Relaxed structures from a DFT study of Si2H6 adsorbed on bare Ti(0001)

They can include metastable forms and reference structures, such as a clean host or a free molecule. Learned potentials proposed many of the starting structures, and made any amorphous part.

A slab (H6Si2Ti64, net moment 7.7 μB), relaxed in r2SCAN+rVV10 with the first 32 atoms held:
72
Lattice="11.7103 0 0 -5.8552 10.1414 0 0 0 28" pbc="T T F"
Ti 0 1.69 5
Ti 2.928 1.69 5
Ti 5.855 1.69 5
Ti 8.783 1.69 5
Ti -1.464 4.226 5
Ti 1.464 4.226 5
Ti 4.391 4.226 5
Ti 7.319 4.226 5
Ti -2.928 6.761 5
Ti 0 6.761 5
Ti 2.928 6.761 5
Ti 5.855 6.761 5
Ti -4.391 9.296 5
Ti -1.464 9.296 5
Ti 1.464 9.296 5
Ti 4.391 9.296 5
Ti 1.464 0.845 7.313
Ti 4.391 0.845 7.313
Ti 7.319 0.845 7.313
Ti 10.246 0.845 7.313
Ti 0 3.381 7.313
Ti 2.928 3.381 7.313
Ti 5.855 3.381 7.313
Ti 8.783 3.381 7.313
Ti -1.464 5.916 7.313
Ti 1.464 5.916 7.313
Ti 4.391 5.916 7.313
Ti 7.319 5.916 7.313
Ti -2.928 8.451 7.313
Ti 0 8.451 7.313
Ti 2.928 8.451 7.313
Ti 5.855 8.451 7.313
Ti 2.824 1.703 9.705
Ti 5.886 1.743 9.726
Ti 4.373 4.146 9.724
Ti -1.428 4.177 9.73
Ti 7.319 4.304 9.721
Ti 2.902 6.811 9.738
Ti 5.949 6.78 9.676
Ti -1.444 9.172 9.704
Ti 4.386 9.274 9.739
Ti -0.006 1.645 9.802
Ti 8.704 1.691 9.829
Ti 1.521 4.266 9.81
Ti -2.931 6.714 9.778
Ti 0.1 6.735 9.789
Ti -4.335 9.337 9.776
Ti 1.423 9.399 9.82
Ti 4.317 0.752 11.772
Ti 4.491 5.956 11.826
Ti 10.199 0.841 11.95
Ti -1.399 5.888 11.902
Ti 2.889 8.499 11.949
Ti 5.856 8.455 11.914
Ti 0.066 3.347 11.978
Ti 2.962 3.253 12.047
Ti 6.012 3.481 12.003
Ti 8.793 3.473 11.954
Ti -2.933 8.424 11.967
Ti 0.013 8.408 11.974
Ti 1.5 0.828 12.074
Ti 1.629 5.863 12.094
Ti 7.273 5.946 12.083
Ti 7.141 0.918 12.154
H 5.764 6.867 12.981
H -2.82 10.072 12.966
H 1.463 2.529 13.061
H 7.427 4.255 13.064
Si 4.808 2.156 13.824
Si 4.335 4.478 13.866
H 4.642 1.675 15.228
H 4.5 4.947 15.273

A slab (H6Si2Ti64, net moment 4.9 μB), relaxed in r2SCAN+rVV10 with the first 32 atoms held:
72
Lattice="11.7103 0 0 -5.8552 10.1414 0 0 0 28" pbc="T T F"
Ti 0 1.69 5
Ti 2.928 1.69 5
Ti 5.855 1.69 5
Ti 8.783 1.69 5
Ti -1.464 4.226 5
Ti 1.464 4.226 5
Ti 4.391 4.226 5
Ti 7.319 4.226 5
Ti -2.928 6.761 5
Ti 0 6.761 5
Ti 2.928 6.761 5
Ti 5.855 6.761 5
Ti -4.391 9.296 5
Ti -1.464 9.296 5
Ti 1.464 9.296 5
Ti 4.391 9.296 5
Ti 1.464 0.845 7.313
Ti 4.391 0.845 7.313
Ti 7.319 0.845 7.313
Ti 10.246 0.845 7.313
Ti 0 3.381 7.313
Ti 2.928 3.381 7.313
Ti 5.855 3.381 7.313
Ti 8.783 3.381 7.313
Ti -1.464 5.916 7.313
Ti 1.464 5.916 7.313
Ti 4.391 5.916 7.313
Ti 7.319 5.916 7.313
Ti -2.928 8.451 7.313
Ti 0 8.451 7.313
Ti 2.928 8.451 7.313
Ti 5.855 8.451 7.313
Ti 4.361 4.293 9.64
Ti 5.811 1.641 9.714
Ti 8.769 1.718 9.732
Ti 1.382 4.244 9.715
Ti 7.414 4.212 9.698
Ti -2.911 6.792 9.743
Ti 2.975 1.629 9.759
Ti 0.037 1.702 9.781
Ti -1.484 4.191 9.801
Ti 2.988 6.712 9.824
Ti 5.801 6.695 9.825
Ti 0.009 6.803 9.774
Ti -4.41 9.245 9.76
Ti -1.458 9.347 9.821
Ti 1.498 9.284 9.781
Ti 4.405 9.312 9.761
Ti 2.892 3.381 11.796
Ti 5.871 3.428 11.789
Ti 1.481 0.793 11.948
Ti -1.465 5.909 11.94
Ti 7.355 5.883 11.94
Ti 7.305 0.929 11.984
Ti 10.201 0.864 11.964
Ti -0.002 3.368 11.99
Ti 1.462 5.91 11.954
Ti 2.959 8.421 11.967
Ti 5.852 8.421 11.974
Ti -2.915 8.46 11.968
Ti 0.013 8.497 11.997
Ti 8.751 3.327 12.069
Ti 4.424 0.903 12.182
Ti 4.441 5.861 12.242
H 4.363 4.044 12.715
H 8.785 1.637 13.064
Si 5.877 2.165 14.024
Si 6.051 4.611 14.059
H 4.449 1.527 14.211
H 4.754 5.449 14.34
H 6.635 1.689 15.217
H 6.944 5.002 15.19

A slab (H6Si2Ti64, net moment 9.5 μB), relaxed in rev-vdW-DF2 with the first 32 atoms held:
72
Lattice="11.6682 0 0 -5.8341 10.1049 0 0 0 27.8992" pbc="T T F"
Ti 0 1.684 4.982
Ti 2.917 1.684 4.982
Ti 5.834 1.684 4.982
Ti 8.751 1.684 4.982
Ti -1.459 4.211 4.982
Ti 1.459 4.211 4.982
Ti 4.375 4.211 4.982
Ti 7.293 4.211 4.982
Ti -2.917 6.737 4.982
Ti 0 6.737 4.982
Ti 2.917 6.737 4.982
Ti 5.834 6.737 4.982
Ti -4.375 9.262 4.982
Ti -1.459 9.262 4.982
Ti 1.459 9.262 4.982
Ti 4.375 9.262 4.982
Ti 1.459 0.842 7.287
Ti 4.375 0.842 7.287
Ti 7.293 0.842 7.287
Ti 10.209 0.842 7.287
Ti 0 3.369 7.287
Ti 2.918 3.369 7.287
Ti 5.834 3.369 7.287
Ti 8.751 3.369 7.287
Ti -1.459 5.895 7.287
Ti 1.459 5.895 7.287
Ti 4.375 5.895 7.287
Ti 7.293 5.895 7.287
Ti -2.917 8.421 7.287
Ti 0 8.421 7.287
Ti 2.918 8.421 7.287
Ti 5.834 8.421 7.287
Ti 8.729 1.679 9.635
Ti 0.074 1.763 9.606
Ti 4.414 4.102 9.629
Ti 2.906 6.635 9.571
Ti -2.914 6.711 9.627
Ti 4.379 9.255 9.627
Ti 1.34 9.351 9.586
Ti 2.904 1.589 9.67
Ti 5.871 1.724 9.699
Ti -1.414 4.213 9.719
Ti 1.454 4.236 9.673
Ti 7.216 4.281 9.688
Ti 5.886 6.827 9.701
Ti -1.477 9.216 9.659
Ti 0.114 6.795 9.811
Ti -4.517 9.295 9.806
Ti 2.732 8.323 11.636
Ti 4.484 5.765 11.75
Ti 4.382 0.798 11.838
Ti 10.35 0.925 11.772
Ti 2.96 3.325 11.795
Ti 8.718 3.363 11.792
Ti -2.935 8.421 11.85
Ti 7.399 0.837 11.9
Ti 0.05 3.364 11.898
Ti 5.897 3.367 11.934
Ti 1.613 5.846 11.946
Ti -1.514 5.964 11.872
Ti 7.319 5.956 11.923
Ti 0.031 8.541 11.943
Ti 1.456 0.906 11.959
Ti 5.52 8.421 12.07
H 5.857 5.054 12.934
H -2.886 10.092 12.932
H -0.018 1.728 12.954
H -2.92 6.813 12.962
Si 3.342 9.684 13.62
Si 3.416 7.084 13.653
H 3.551 6.97 15.144
H 3.348 9.818 15.117

A slab (H6Si2Ti64, net moment 2.8 μB), relaxed in vdW-DF2 with the first 32 atoms held:
72
Lattice="11.8977 0 0 -5.9488 10.3037 0 0 0 28.448" pbc="T T F"
Ti 0 1.717 5.08
Ti 2.975 1.717 5.08
Ti 5.949 1.717 5.08
Ti 8.924 1.717 5.08
Ti -1.487 4.294 5.08
Ti 1.487 4.294 5.08
Ti 4.461 4.294 5.08
Ti 7.436 4.294 5.08
Ti -2.975 6.869 5.08
Ti 0 6.869 5.08
Ti 2.975 6.869 5.08
Ti 5.949 6.869 5.08
Ti -4.461 9.445 5.08
Ti -1.487 9.445 5.08
Ti 1.487 9.445 5.08
Ti 4.461 9.445 5.08
Ti 1.487 0.859 7.43
Ti 4.461 0.859 7.43
Ti 7.436 0.859 7.43
Ti 10.41 0.859 7.43
Ti 0 3.435 7.43
Ti 2.975 3.435 7.43
Ti 5.949 3.435 7.43
Ti 8.924 3.435 7.43
Ti -1.487 6.011 7.43
Ti 1.487 6.011 7.43
Ti 4.461 6.011 7.43
Ti 7.436 6.011 7.43
Ti -2.975 8.586 7.43
Ti 0 8.586 7.43
Ti 2.975 8.586 7.43
Ti 5.949 8.586 7.43
Ti 8.898 1.698 9.834
Ti 0.067 1.795 9.796
Ti 4.511 4.205 9.819
Ti -2.966 6.85 9.818
Ti 2.968 6.774 9.777
Ti -1.532 9.412 9.84
Ti 4.458 9.437 9.821
Ti 1.375 9.521 9.781
Ti 2.971 1.632 9.854
Ti 5.974 1.737 9.891
Ti -1.444 4.298 9.905
Ti 1.484 4.321 9.861
Ti 7.373 4.348 9.867
Ti 5.997 6.948 9.898
Ti 0.107 6.903 9.994
Ti -4.602 9.473 9.995
Ti 2.789 8.492 11.905
Ti 10.567 0.94 12.027
Ti 3.02 3.396 12.009
Ti 8.896 3.42 12.012
Ti 4.562 5.885 12.013
Ti 4.466 0.809 12.084
Ti 7.529 0.845 12.144
Ti 0.053 3.435 12.128
Ti 7.47 6.045 12.147
Ti -1.548 6.069 12.114
Ti -3.006 8.578 12.097
Ti -0.01 8.693 12.125
Ti 1.498 0.928 12.18
Ti 6.012 3.419 12.152
Ti 1.632 5.96 12.186
Ti 5.633 8.584 12.285
H 0.017 1.771 13.179
H 5.992 5.126 13.152
H -2.997 6.93 13.19
H -2.959 10.286 13.162
Si 3.448 7.224 13.941
Si 3.424 9.879 13.9
H 3.594 7.103 15.422
H 3.45 10.022 15.388

A slab (H6Si2Ti64, net moment 9.7 μB), relaxed in RPBE with the first 32 atoms held:
72
Lattice="11.8731 0 0 -5.9366 10.2824 0 0 0 28.3892" pbc="T T F"
Ti 0 1.714 5.07
Ti 2.969 1.714 5.07
Ti 5.936 1.714 5.07
Ti 8.905 1.714 5.07
Ti -1.484 4.285 5.07
Ti 1.484 4.285 5.07
Ti 4.452 4.285 5.07
Ti 7.421 4.285 5.07
Ti -2.969 6.855 5.07
Ti 0 6.855 5.07
Ti 2.969 6.855 5.07
Ti 5.936 6.855 5.07
Ti -4.452 9.425 5.07
Ti -1.484 9.425 5.07
Ti 1.484 9.425 5.07
Ti 4.452 9.425 5.07
Ti 1.484 0.857 7.415
Ti 4.452 0.857 7.415
Ti 7.421 0.857 7.415
Ti 10.388 0.857 7.415
Ti 0 3.428 7.415
Ti 2.969 3.428 7.415
Ti 5.936 3.428 7.415
Ti 8.905 3.428 7.415
Ti -1.484 5.998 7.415
Ti 1.484 5.998 7.415
Ti 4.452 5.998 7.415
Ti 7.421 5.998 7.415
Ti -2.969 8.569 7.415
Ti 0 8.569 7.415
Ti 2.969 8.569 7.415
Ti 5.936 8.569 7.415
Ti 2.962 6.761 9.749
Ti 8.876 1.702 9.82
Ti 0.069 1.785 9.779
Ti 4.496 4.199 9.804
Ti -2.973 6.836 9.805
Ti 4.47 9.421 9.806
Ti 1.378 9.499 9.773
Ti 2.962 1.642 9.854
Ti 5.966 1.726 9.9
Ti -1.446 4.277 9.88
Ti 1.489 4.313 9.867
Ti 7.37 4.337 9.873
Ti 5.98 6.935 9.886
Ti -1.508 9.373 9.863
Ti 0.107 6.885 9.955
Ti -4.575 9.448 9.973
Ti 2.819 8.487 11.857
Ti 10.529 0.945 11.992
Ti 3.018 3.395 12.023
Ti 8.894 3.418 12.025
Ti 4.536 5.883 11.977
Ti 4.427 0.8 12.071
Ti 7.537 0.824 12.121
Ti 0.039 3.424 12.097
Ti 5.977 3.438 12.121
Ti 7.436 6.043 12.132
Ti -1.542 6.061 12.065
Ti -3.016 8.554 12.084
Ti 0.028 8.64 12.136
Ti 1.475 0.914 12.155
Ti 1.629 5.979 12.165
Ti 5.644 8.571 12.289
H 5.941 5.129 13.131
H -2.968 10.263 13.149
H -0.006 1.768 13.153
H -2.977 6.898 13.166
Si 3.466 7.231 13.892
Si 3.464 9.842 13.855
H 3.587 7.107 15.387
H 3.459 9.99 15.354

A slab (Ti64, net moment 2.3 μB), relaxed in RPBE with the first 32 atoms held:
64
Lattice="11.8731 0 0 -5.9366 10.2824 0 0 0 28.3892" pbc="T T F"
Ti 0 1.714 5.07
Ti 2.969 1.714 5.07
Ti 5.936 1.714 5.07
Ti 8.905 1.714 5.07
Ti -1.484 4.285 5.07
Ti 1.484 4.285 5.07
Ti 4.452 4.285 5.07
Ti 7.421 4.285 5.07
Ti -2.969 6.855 5.07
Ti 0 6.855 5.07
Ti 2.969 6.855 5.07
Ti 5.936 6.855 5.07
Ti -4.452 9.425 5.07
Ti -1.484 9.425 5.07
Ti 1.484 9.425 5.07
Ti 4.452 9.425 5.07
Ti 1.484 0.857 7.415
Ti 4.452 0.857 7.415
Ti 7.421 0.857 7.415
Ti 10.388 0.857 7.415
Ti 0 3.428 7.415
Ti 2.969 3.428 7.415
Ti 5.936 3.428 7.415
Ti 8.905 3.428 7.415
Ti -1.484 5.998 7.415
Ti 1.484 5.998 7.415
Ti 4.452 5.998 7.415
Ti 7.421 5.998 7.415
Ti -2.969 8.569 7.415
Ti 0 8.569 7.415
Ti 2.969 8.569 7.415
Ti 5.936 8.569 7.415
Ti 0.001 1.715 9.867
Ti 2.97 1.714 9.867
Ti 5.938 1.712 9.867
Ti 8.904 1.712 9.867
Ti -1.483 4.282 9.867
Ti 1.484 4.284 9.867
Ti 4.453 4.284 9.867
Ti 7.423 4.284 9.867
Ti -2.968 6.856 9.867
Ti 0.003 6.854 9.867
Ti 2.969 6.853 9.867
Ti 5.936 6.855 9.867
Ti -4.451 9.423 9.867
Ti -1.485 9.424 9.867
Ti 1.485 9.427 9.867
Ti 4.455 9.425 9.867
Ti 1.486 0.856 12.071
Ti 4.455 0.855 12.072
Ti 7.422 0.856 12.074
Ti 10.391 0.856 12.072
Ti 0.002 3.426 12.073
Ti 2.97 3.427 12.072
Ti 5.939 3.426 12.071
Ti 8.907 3.426 12.072
Ti -1.482 5.997 12.071
Ti 1.486 5.996 12.073
Ti 4.454 5.997 12.073
Ti 7.423 5.997 12.072
Ti -2.967 8.568 12.074
Ti 0.002 8.568 12.071
Ti 2.97 8.568 12.07
Ti 5.939 8.567 12.073
